Relaxed structures from a DFT study of B on In's site at the P core of the Lomer edge dislocation in InP (F-43m)

They can include metastable forms and reference structures, such as a clean host or a free molecule. Learned potentials proposed many of the starting structures, and made any amorphous part.

The defect in the dipole's cell (BIn279P280, charge -2), relaxed in r2SCAN:
560
Lattice="20.6708 -20.9767 -2.0937 20.6722 20.9767 2.0832 0 0 16.707" pbc="T T T"
In 20.698 -18.759 -0.007
P 22.859 -17.256 -0.007
P 18.73 -17.196 -0.005
In 21.269 -12.765 -0.006
In 25.4 -12.801 -0.008
In 17.202 -12.65 -0.001
In 13.1 -12.5 -0.036
P 23.352 -11.253 -0.006
P 27.555 -11.35 -0.008
P 19.277 -11.204 -0.005
P 11.018 -11.108 -0.01
P 15.2 -11.133 -0.017
In 8.949 -6.918 0.001
In 13.093 -6.918 -0.002
In 17.187 -6.838 -0.003
In 21.205 -6.74 -0.005
In 25.374 -6.718 -0.006
In 29.593 -6.65 -0.008
In 33.79 -6.651 -0.008
P 11.021 -5.537 -0.001
P 6.932 -5.434 0
P 15.111 -5.436 -0.003
P 19.123 -5.233 -0.004
P 23.238 -5.223 -0.005
P 27.428 -5.155 -0.009
P 35.963 -5.17 -0.01
P 31.688 -5.061 -0.006
In 9.65 -1.225 0
In 12.39 -1.224 -0.002
In 1.559 -0.761 0.001
In 5.72 -0.844 0
In 16.319 -0.844 -0.004
In 20.473 -0.761 -0.007
In 24.671 -0.735 -0.005
In 38.676 -0.727 -0.01
In 34.368 -0.619 -0.034
P 29.385 -2.009 2.017
In 33.43 2.744 2.033
In 29.896 2.776 1.965
In 25.552 8.272 2.042
P 20.233 -20.203 2.083
In 23.125 -15.781 2.081
In 19.01 -15.734 2.083
P 25.281 -14.31 2.082
P 21.117 -14.238 2.084
P 17.104 -14.092 2.081
In 19.294 -9.758 2.085
In 27.554 -9.796 2.081
In 11.021 -9.705 2.081
In 15.203 -9.719 2.072
In 23.374 -9.748 2.083
P 8.922 -8.334 2.083
P 13.118 -8.332 2.082
P 17.257 -8.272 2.079
P 21.311 -8.221 2.084
P 25.46 -8.243 2.082
P 29.62 -8.208 2.081
In 11.021 -4.13 2.089
In 7.061 -4.017 2.09
In 14.981 -4.017 2.086
In 18.898 -3.767 2.085
In 23.02 -3.735 2.083
In 27.301 -3.601 2.056
In 36.107 -3.641 2.073
In 31.685 -3.478 2.069
P 9.072 -2.58 2.088
P 12.971 -2.58 2.086
P 5.253 -2.281 2.088
P 16.789 -2.28 2.084
P 20.878 -2.219 2.081
P 25.044 -2.199 2.082
P 38.341 -2.203 2.078
P 34.012 -2.083 2.066
In 8.505 2.01 2.087
In 13.537 2.011 2.086
In 4.212 2.186 2.088
In 17.829 2.185 2.085
In 22.006 2.216 2.089
In 26.08 2.258 2.091
In 37.287 2.255 2.077
P 11.023 3.208 2.086
P 6.46 3.614 2.087
P 15.584 3.612 2.085
P 19.852 3.719 2.086
P 23.971 3.777 2.086
P 27.79 4.078 2.073
P 35.551 4.054 2.071
P 31.678 4.481 2.074
In 8.948 8.011 2.086
In 13.105 8.01 2.085
In 17.327 8.169 2.083
In 21.465 8.2 2.077
In 29.587 8.508 2.073
P 11.026 9.604 2.086
P 15.17 9.622 2.085
P 19.379 9.711 2.081
P 23.474 9.737 2.067
P 27.492 9.866 2.073
In 25.526 14.144 2.082
In 17.349 14.246 2.084
In 21.513 14.231 2.082
P 19.479 15.75 2.083
P 23.588 15.747 2.083
P 30.563 1.406 4.107
P 32.793 1.384 4.145
In 20.704 -18.759 4.171
P 22.863 -17.255 4.17
P 18.738 -17.195 4.172
In 21.271 -12.763 4.173
In 25.4 -12.8 4.17
In 17.2 -12.66 4.171
In 13.126 -12.461 4.174
P 27.554 -11.346 4.171
P 19.275 -11.209 4.171
P 23.354 -11.249 4.174
P 11.02 -11.102 4.174
P 15.224 -11.108 4.173
In 8.949 -6.929 4.175
In 13.092 -6.926 4.173
In 17.18 -6.85 4.172
In 21.205 -6.739 4.171
In 25.382 -6.706 4.163
In 29.595 -6.641 4.166
In 33.791 -6.644 4.165
P 11.02 -5.545 4.174
P 6.933 -5.442 4.175
P 15.108 -5.44 4.172
P 19.117 -5.24 4.171
P 23.238 -5.221 4.171
P 35.964 -5.164 4.163
P 27.437 -5.134 4.152
P 31.69 -5.048 4.159
In 9.651 -1.224 4.175
In 12.391 -1.225 4.174
In 1.568 -0.762 4.177
In 5.723 -0.845 4.176
In 16.317 -0.846 4.173
In 20.471 -0.766 4.171
In 24.685 -0.729 4.171
In 38.699 -0.73 4.167
In 28.962 -0.63 4.158
In 34.424 -0.638 4.163
P 7.935 0.618 4.175
P 14.107 0.617 4.174
P 3.756 0.741 4.177
P 18.285 0.739 4.172
P 22.477 0.77 4.174
P 26.684 0.845 4.173
P 36.697 0.842 4.168
In 11.022 4.805 4.175
In 6.656 5.108 4.176
In 15.387 5.106 4.174
In 19.587 5.194 4.174
In 23.701 5.24 4.172
In 27.694 5.499 4.169
In 35.676 5.486 4.162
In 31.683 5.814 4.173
P 8.922 6.444 4.176
P 13.123 6.444 4.175
P 17.434 6.664 4.175
P 21.597 6.734 4.172
P 25.598 6.892 4.169
P 29.583 7.132 4.17
P 33.789 7.124 4.165
In 11.023 11.173 4.174
In 15.165 11.177 4.173
In 19.35 11.218 4.17
In 23.433 11.198 4.156
In 27.497 11.27 4.164
P 17.264 12.722 4.172
P 21.415 12.74 4.165
P 25.447 12.715 4.167
P 13.097 12.766 4.174
In 19.697 17.238 4.173
In 23.815 17.211 4.172
P 21.834 18.758 4.173
P 20.233 -20.204 6.259
In 23.125 -15.781 6.259
In 19.009 -15.734 6.261
P 25.281 -14.31 6.258
P 21.117 -14.239 6.26
P 17.104 -14.092 6.261
In 19.295 -9.757 6.258
In 27.555 -9.789 6.258
In 11.022 -9.704 6.267
In 15.204 -9.718 6.274
In 23.381 -9.739 6.26
P 8.922 -8.334 6.267
P 13.119 -8.331 6.265
P 17.258 -8.27 6.265
P 21.312 -8.22 6.259
P 25.467 -8.228 6.259
P 29.621 -8.199 6.258
In 11.021 -4.131 6.26
In 7.061 -4.018 6.261
In 14.98 -4.019 6.26
In 18.895 -3.77 6.258
In 23.018 -3.733 6.259
In 27.279 -3.638 6.259
In 36.113 -3.648 6.256
In 31.695 -3.501 6.257
P 9.072 -2.58 6.261
P 12.971 -2.581 6.261
P 5.254 -2.281 6.263
P 16.788 -2.281 6.26
P 20.874 -2.222 6.259
P 25.043 -2.2 6.26
P 38.345 -2.205 6.254
P 29.368 -2.082 6.257
P 34.021 -2.095 6.257
In 8.506 2.01 6.263
In 13.535 2.01 6.263
In 4.215 2.186 6.265
In 17.826 2.184 6.261
In 22.004 2.216 6.261
In 26.081 2.257 6.259
In 37.299 2.255 6.255
In 29.906 2.743 6.26
In 33.457 2.742 6.255
P 11.022 3.208 6.263
P 6.462 3.614 6.264
P 15.581 3.612 6.262
P 19.848 3.719 6.262
P 23.97 3.779 6.26
P 27.803 4.068 6.26
P 35.567 4.059 6.255
P 31.683 4.459 6.257
In 8.945 8.014 6.264
In 13.098 8.013 6.263
In 17.315 8.175 6.263
In 21.445 8.208 6.261
In 25.506 8.325 6.261
In 29.58 8.525 6.258
P 11.022 9.608 6.265
P 15.161 9.628 6.265
P 19.363 9.719 6.262
P 23.434 9.771 6.261
P 27.481 9.876 6.259
In 25.526 14.135 6.259
In 17.348 14.249 6.26
In 21.519 14.219 6.26
P 19.485 15.743 6.26
P 23.59 15.742 6.259
In 20.698 -18.759 8.349
P 22.859 -17.257 8.347
P 18.73 -17.197 8.349
In 21.27 -12.764 8.347
In 25.401 -12.8 8.346
In 17.203 -12.65 8.344
P 23.354 -11.25 8.346
P 27.555 -11.347 8.345
P 19.278 -11.204 8.346
In 8.95 -6.918 8.35
In 13.094 -6.917 8.349
In 17.188 -6.837 8.348
In 21.207 -6.739 8.347
In 29.595 -6.641 8.349
P 15.112 -5.435 8.35
P 19.125 -5.232 8.349
P 23.239 -5.221 8.347
P 35.962 -5.162 8.349
In 9.651 -1.226 8.35
In 12.391 -1.227 8.35
In 16.317 -0.847 8.349
In 20.471 -0.767 8.348
In 24.685 -0.729 8.349
In 38.699 -0.73 8.342
P 18.285 0.738 8.348
P 22.476 0.769 8.347
P 26.683 0.845 8.344
P 36.697 0.842 8.344
In 23.701 5.24 8.348
In 35.677 5.486 8.348
In 31.683 5.814 8.341
P 21.597 6.734 8.349
P 29.583 7.132 8.346
P 33.789 7.124 8.349
In 19.7 17.236 8.348
In 23.816 17.21 8.347
P 21.837 18.758 8.348
In 13.1 -12.5 8.382
P 11.018 -11.107 8.358
P 15.201 -11.132 8.363
In 25.383 -6.706 8.354
In 33.79 -6.643 8.351
P 11.022 -5.537 8.35
P 6.932 -5.434 8.352
P 27.437 -5.134 8.366
P 31.69 -5.048 8.356
In 1.568 -0.762 8.353
In 5.724 -0.846 8.352
In 28.962 -0.63 8.356
In 34.424 -0.638 8.35
P 7.936 0.617 8.351
P 14.106 0.616 8.35
P 3.756 0.74 8.353
P 30.562 1.406 8.413
P 32.792 1.384 8.364
In 11.022 4.805 8.352
In 6.656 5.107 8.353
In 15.387 5.106 8.351
In 19.587 5.194 8.35
In 27.694 5.499 8.351
P 8.922 6.444 8.352
P 13.123 6.444 8.351
P 17.434 6.664 8.351
P 25.598 6.891 8.352
In 11.023 11.178 8.352
In 15.163 11.182 8.353
In 19.348 11.22 8.353
In 23.433 11.198 8.366
In 27.497 11.271 8.354
P 17.262 12.727 8.352
P 21.415 12.741 8.356
P 25.447 12.715 8.352
P 13.095 12.775 8.353
P 20.219 -20.204 10.436
In 23.125 -15.782 10.435
In 19.009 -15.737 10.437
P 25.281 -14.311 10.434
P 21.116 -14.24 10.436
P 17.115 -14.079 10.434
In 19.297 -9.756 10.435
In 27.556 -9.796 10.434
In 11.022 -9.69 10.438
In 15.212 -9.704 10.435
In 23.376 -9.747 10.435
P 8.923 -8.322 10.44
P 13.122 -8.323 10.438
P 17.265 -8.262 10.437
P 21.314 -8.22 10.436
P 25.462 -8.243 10.435
P 29.621 -8.208 10.434
In 11.022 -4.128 10.439
In 7.061 -4.014 10.44
In 14.982 -4.015 10.438
In 18.9 -3.765 10.438
In 23.021 -3.735 10.435
In 36.106 -3.64 10.44
In 31.684 -3.478 10.446
P 9.072 -2.578 10.44
P 12.972 -2.578 10.44
P 5.253 -2.278 10.441
P 16.79 -2.279 10.439
P 20.88 -2.217 10.439
P 25.044 -2.199 10.438
P 38.339 -2.201 10.433
P 34.011 -2.083 10.448
In 8.506 2.009 10.44
In 13.537 2.01 10.439
In 4.212 2.186 10.442
In 17.828 2.185 10.436
In 22.006 2.215 10.433
In 26.08 2.258 10.427
In 37.287 2.255 10.434
P 11.023 3.208 10.44
P 6.461 3.613 10.441
P 15.583 3.612 10.438
P 19.852 3.718 10.438
P 23.971 3.777 10.433
P 27.79 4.077 10.447
P 35.551 4.053 10.439
P 31.677 4.481 10.44
In 8.948 8.013 10.44
In 13.104 8.012 10.441
In 17.326 8.171 10.442
In 21.465 8.2 10.444
In 29.587 8.508 10.444
P 11.026 9.607 10.439
P 15.169 9.624 10.441
P 19.379 9.712 10.441
P 27.492 9.866 10.444
In 25.526 14.144 10.437
In 21.513 14.231 10.44
In 17.347 14.251 10.442
P 23.588 15.747 10.437
P 19.48 15.751 10.44
In 27.301 -3.601 10.463
P 29.385 -2.009 10.497
In 33.43 2.744 10.476
In 25.552 8.272 10.479
P 23.473 9.737 10.455
In 29.896 2.775 10.555
In 20.689 -18.759 12.525
P 22.853 -17.257 12.523
P 18.718 -17.197 12.525
In 21.271 -12.765 12.525
In 25.401 -12.802 12.523
In 17.206 -12.649 12.525
In 13.126 -12.458 12.527
P 23.355 -11.253 12.524
P 27.556 -11.35 12.522
P 19.281 -11.203 12.524
P 11.026 -11.09 12.528
P 15.224 -11.107 12.526
In 8.95 -6.915 12.529
In 13.094 -6.918 12.527
In 17.186 -6.838 12.526
In 21.205 -6.74 12.524
In 25.374 -6.718 12.523
In 33.791 -6.651 12.523
In 29.593 -6.65 12.523
P 11.022 -5.536 12.528
P 6.932 -5.433 12.529
P 15.111 -5.435 12.527
P 19.123 -5.233 12.526
P 23.238 -5.223 12.524
P 27.429 -5.155 12.527
P 35.964 -5.17 12.521
P 31.689 -5.061 12.521
In 9.651 -1.224 12.528
In 12.391 -1.224 12.529
In 1.559 -0.76 12.531
In 5.721 -0.844 12.53
In 16.32 -0.844 12.528
In 20.474 -0.761 12.529
In 24.672 -0.736 12.526
In 38.675 -0.726 12.521
In 34.366 -0.619 12.549
P 7.934 0.618 12.529
P 14.11 0.617 12.526
P 3.751 0.74 12.53
P 18.29 0.739 12.524
P 22.483 0.771 12.52
P 26.662 0.836 12.507
P 36.663 0.845 12.522
In 11.028 4.804 12.529
In 6.658 5.107 12.529
In 15.402 5.104 12.529
In 19.617 5.188 12.532
In 23.749 5.228 12.534
In 35.693 5.504 12.509
P 8.925 6.443 12.528
P 13.133 6.441 12.528
P 17.455 6.657 12.529
P 21.635 6.72 12.53
P 29.598 7.125 12.539
In 11.024 11.172 12.528
In 15.167 11.177 12.529
In 19.352 11.218 12.528
In 23.431 11.207 12.529
In 27.501 11.281 12.525
P 17.265 12.722 12.527
P 21.413 12.746 12.528
P 25.448 12.721 12.525
P 13.098 12.766 12.529
In 19.696 17.242 12.528
In 23.815 17.214 12.525
P 21.834 18.76 12.526
In 28.974 -0.505 12.597
P 32.692 1.411 12.588
In 27.811 5.378 12.622
In 31.65 5.736 12.585
P 25.7 6.811 12.568
P 33.75 7.073 12.561
P 30.464 1.66 12.883
P 20.22 -20.204 14.613
In 23.124 -15.782 14.611
In 19.008 -15.737 14.613
P 25.281 -14.311 14.611
P 21.115 -14.24 14.613
P 17.115 -14.079 14.615
In 19.297 -9.756 14.614
In 27.554 -9.797 14.611
In 11.022 -9.69 14.617
In 15.212 -9.704 14.617
In 23.376 -9.748 14.613
P 8.923 -8.322 14.617
P 13.122 -8.324 14.617
P 17.265 -8.262 14.615
P 21.314 -8.22 14.613
P 25.461 -8.243 14.612
P 29.621 -8.21 14.611
In 11.021 -4.128 14.617
In 7.061 -4.014 14.618
In 14.981 -4.016 14.616
In 18.897 -3.767 14.614
In 23.017 -3.737 14.613
In 36.109 -3.652 14.61
In 27.279 -3.631 14.612
In 31.676 -3.506 14.611
P 9.072 -2.577 14.617
P 12.971 -2.578 14.617
P 5.252 -2.279 14.618
P 16.789 -2.28 14.615
P 20.877 -2.22 14.614
P 25.039 -2.202 14.614
P 38.334 -2.202 14.608
P 29.364 -2.071 14.611
P 34.001 -2.114 14.611
In 8.507 2.01 14.617
In 13.555 2.012 14.616
In 4.208 2.186 14.619
In 17.874 2.189 14.614
In 22.111 2.223 14.615
In 26.275 2.262 14.612
In 37.269 2.255 14.609
B 30.105 2.835 14.613
In 33.468 2.784 14.609
P 11.031 3.207 14.616
P 6.46 3.613 14.617
P 15.611 3.609 14.615
P 19.919 3.71 14.615
P 24.123 3.764 14.613
P 28.305 3.773 14.613
P 35.563 4.092 14.608
P 31.461 4.241 14.611
In 8.949 8.011 14.617
In 13.106 8.01 14.616
In 17.328 8.169 14.616
In 21.466 8.199 14.614
In 25.535 8.296 14.614
In 29.591 8.534 14.611
P 11.027 9.604 14.616
P 15.171 9.622 14.616
P 19.38 9.71 14.614
P 23.461 9.752 14.614
P 27.488 9.878 14.612
In 25.526 14.145 14.613
In 17.35 14.247 14.615
In 21.514 14.231 14.615
P 19.48 15.75 14.616
P 23.589 15.748 14.614
P 30.463 1.661 16.342
In 28.973 -0.505 16.625
P 32.692 1.41 16.63
In 27.812 5.377 16.604
In 31.65 5.737 16.637
P 7.934 0.617 16.706
P 14.108 0.616 16.706
P 3.751 0.74 16.708
P 18.29 0.739 16.705
P 22.482 0.77 16.709
P 26.662 0.836 16.717
P 36.665 0.844 16.698
In 11.028 4.804 16.704
In 6.658 5.107 16.705
In 15.402 5.104 16.702
In 19.617 5.188 16.698
In 23.75 5.228 16.692
In 35.693 5.504 16.707
P 8.925 6.442 16.705
P 13.133 6.44 16.704
P 17.456 6.657 16.702
P 21.636 6.72 16.698
P 25.701 6.811 16.66
P 29.598 7.125 16.684
P 33.751 7.073 16.659
In 11.025 11.171 16.705
In 15.167 11.176 16.704
In 19.352 11.217 16.701
In 23.431 11.207 16.7
In 27.501 11.281 16.699
P 17.265 12.721 16.703
P 21.413 12.745 16.702
P 25.447 12.721 16.701
P 13.098 12.765 16.705
In 19.694 17.242 16.703
In 23.813 17.215 16.702
P 21.832 18.76 16.702
